Relaxed surfaces of Ag2SiP2 (I-42d)

Miller indices refer to the conventional cell with roughly a = 6.1 Å, c = 9.8 Å. A slab's termination, or an adsorbate's site, needn't be the most stable one. Unless it was free, the lattice is the bulk crystal's, which may come from another functional.

A (101) slab (24 Ag, 24 P and 12 Si atoms), relaxed in r2SCAN with the first 26 atoms held:
60
Lattice="6.5292 0 0 -0.5293 10.9863 0 0 0 30.1294" pbc="T T F"
Ag 4.834 0.926 12.443
Ag 1.305 6.419 12.443
P 1.183 1.137 12.725
P 4.183 6.63 12.725
Si 0.529 3.277 12.981
Si 3.529 8.77 12.981
P 4.904 3.213 13.637
P 1.375 8.706 13.637
Si 3.794 5.06 14.292
Si 0.265 10.553 14.292
P 1.64 4.453 14.548
P 4.64 9.946 14.548
Ag 3.018 1.917 14.83
Ag 6.018 7.411 14.83
Ag 6.283 3.7 16.141
Ag 2.754 9.193 16.141
P 1.448 0.45 16.258
P 4.448 5.943 16.258
Ag 5.099 0.781 16.375
Ag 1.57 6.274 16.375
Ag 1.834 2.564 17.686
Ag 4.834 8.057 17.686
P 4.713 2.775 17.968
P 1.183 8.268 17.968
Si 4.059 4.915 18.224
Si 0.529 10.408 18.224
P 4.135 10.225 7.415
P 1.221 4.809 7.498
Ag -0.017 10.21 7.991
Si 3.919 1.042 8.457
P 1.724 1.341 8.477
Si 0.367 6.574 8.517
P 4.706 6.776 8.482
Ag 3.468 4.681 8.569
Si 0.699 3.316 9.039
P 1.37 8.435 9.049
Si 3.634 8.716 8.994
P 4.993 2.774 9.263
Ag 6.483 0.56 10.382
Ag 2.722 0.473 10.757
Ag 5.612 6.001 10.76
P 4.146 9.683 11.012
P 1.189 4.253 11.071
Ag 3.685 3.518 11.316
Ag 0.264 8.856 11.268
P 1.924 4.832 18.992
P 4.952 10.45 19.003
Ag 3.083 8.848 19.56
Si 4.411 1.384 19.725
Si 0.87 6.761 19.684
P 2.225 0.647 19.796
P 5.219 6.137 19.772
Ag 5.534 8.829 20.934
Ag 0.492 1.818 21.038
Ag 2.783 3.599 20.999
Ag 5.517 4.236 21.265
Ag 3.445 6.757 21.359
Ag 1.501 9.857 21.502
P 4.666 2.011 21.849
P 1.112 7.444 21.822

A (101) slab (12 Ag, 12 P and 6 Si atoms), relaxed in r2SCAN with the first 10 atoms held:
30
Lattice="6.2589 0 0 -3.1295 5.7303 0 0 0 28.8186" pbc="T T F"
Ag 3.129 1.428 12.443
P -1.089 4.474 12.561
Ag 0 1.789 12.678
Ag 3.129 3.799 13.989
P 4.694 0.494 14.27
Si 0 4.624 14.527
P 1.089 2.765 15.182
Si 0 0.905 15.837
P -1.565 5.035 16.094
Ag 3.129 1.73 16.375
P 2.432 2.518 7.05
Ag 1.61 0.236 7.571
Ag 0.083 2.838 7.662
Ag 1.95 4.938 7.956
P -1.545 4.009 9.081
Si 3.098 2.396 9.183
P 4.224 0.544 9.951
Ag 0.406 0.677 10.082
Si 0.077 4.372 10.624
P 1.653 2.753 10.902
Ag 1.413 3.456 17.61
P 5.223 1 17.898
Ag -1.801 3.437 18.075
Ag -0.177 5.65 18.331
Si 0.046 0.97 19.935
P 1.443 2.8 19.983
P -1.836 4.845 20.329
Si 3.591 2.775 20.416
Ag 0.553 4.926 20.941
P 4.786 1.288 21.534

A (001) slab (24 Ag, 24 P and 12 Si atoms), relaxed in r2SCAN with the first 22 atoms held:
60
Lattice="6.2589 0 0 0 12.5178 0 0 0 28.8009" pbc="T T F"
Si 0 3.129 12
Si 0 9.388 12
Ag 3.129 3.129 12.985
Ag 3.129 9.388 12.985
P 5.17 1.565 13.2
P 1.089 4.694 13.2
P 5.17 7.824 13.2
P 1.089 10.953 13.2
Ag 3.129 0 13.415
Ag 3.129 6.259 13.415
Si 0 0 14.4
Si 0 6.259 14.4
Ag 0 3.129 15.386
Ag 0 9.388 15.386
P 1.565 1.089 15.601
P 4.694 5.17 15.601
P 1.565 7.348 15.601
P 4.694 11.429 15.601
Ag 3.129 3.129 15.816
Ag 3.129 9.388 15.816
Si 3.129 0 16.801
Si 3.129 6.259 16.801
P 2.076 3.831 7.826
Ag 0.381 1.88 8.11
Ag 2.646 6.121 8.182
Si 2.305 0.305 8.373
P 4.23 7.909 8.49
Ag 5.817 9.912 8.552
P 1.82 10.73 8.7
P 4.303 1.221 8.775
Ag 0.198 4.56 9.157
Ag 0.293 7.299 9.221
Si 3.165 2.985 9.59
Si 3.13 9.254 9.837
P 4.66 4.221 10.79
Ag 1.491 12.145 10.825
Ag 4.423 6.669 10.906
Ag 4.81 0.352 11.028
P 4.58 10.479 11.031
P 1.769 2.036 11.147
P 1.661 8.11 11.11
P 1.892 4.56 17.692
P 4.272 1.656 17.798
Ag 0.456 1.813 17.822
P 4.269 7.961 17.774
P 1.923 10.871 17.761
Ag 0.485 7.869 18.003
Ag 5.804 4.705 18.432
Si 2.998 3.082 19.004
Si 3.211 9.553 19.014
Ag 0.383 12.052 19.373
Ag 1.874 5.9 19.879
Ag 4.038 0.407 20.113
P 1.776 1.559 20.122
Ag 4.653 6.611 20.215
P 4.849 10.572 20.202
P 1.803 8.313 20.312
P 4.216 4.227 20.443
Si 5.904 8.651 20.502
Ag 6.084 2.772 20.763

A (111) slab (24 Ag, 24 P and 12 Si atoms), relaxed in r2SCAN with the first 22 atoms held:
60
Lattice="8.8514 0 0 -4.4257 10.5716 0 0 0 26.261" pbc="T T F"
P 6.302 5.308 11.023
Si 2.213 1.253 11.219
P 4.089 2.484 11.416
Ag 4.426 7.434 11.632
Ag 6.639 2.538 11.812
P 0.337 2.202 12.027
Si 0 8.719 12.224
P -1.876 9.95 12.421
Ag 2.213 4.328 12.636
Ag 4.426 10.004 12.816
P 1.876 9.668 13.032
Si -2.213 5.613 13.229
P -0.337 6.843 13.426
Ag 4.426 1.222 13.641
Ag 2.213 6.898 13.821
P 4.762 6.562 14.037
Si 0 2.507 14.234
P 6.975 3.737 14.43
Ag -2.213 8.687 14.646
Ag 4.426 3.792 14.826
P 1.876 3.456 15.042
Si 2.213 9.972 15.238
P 6.894 1.036 7.27
P -0.538 4.686 7.652
Si 6.783 3.192 7.79
P 4.751 4.115 7.917
Ag 3.508 2.01 8.026
Ag 1.783 4.105 8.073
P 4.219 8.461 8.514
Si 8.402 0.167 8.723
Ag 0.852 10.516 8.775
P 1.732 0.75 9.037
Ag -1.201 6.591 9.188
Si 2.572 7.63 9.722
Ag -0.377 3.334 9.851
P 0.446 8.418 9.975
Si 4.478 4.317 10.136
P 2.525 5.472 10.146
Ag -2.737 8.921 10.148
Ag 7.168 0.055 10.834
Ag 0.304 5.624 11.329
P 8.592 0.549 15.304
Ag 0.294 5.43 15.546
P 4.615 0.119 15.857
Si 4.511 6.862 16.285
Ag -0.125 8.172 16.383
P 2.643 8.165 16.546
Ag -2.979 10.505 17.1
P -2.652 7.987 17.191
Si 2.165 3.629 17.287
P 4.038 5.013 17.526
Ag -0.528 1.982 17.559
Ag 5.992 3.53 17.583
Si 4.67 1.253 17.786
Ag -1.341 6.001 17.75
Ag 1.532 6.447 17.931
Ag 2.913 9.965 18.218
P 2.607 1.742 18.423
P 0.276 4.293 18.369
P 6.337 1.448 19.139
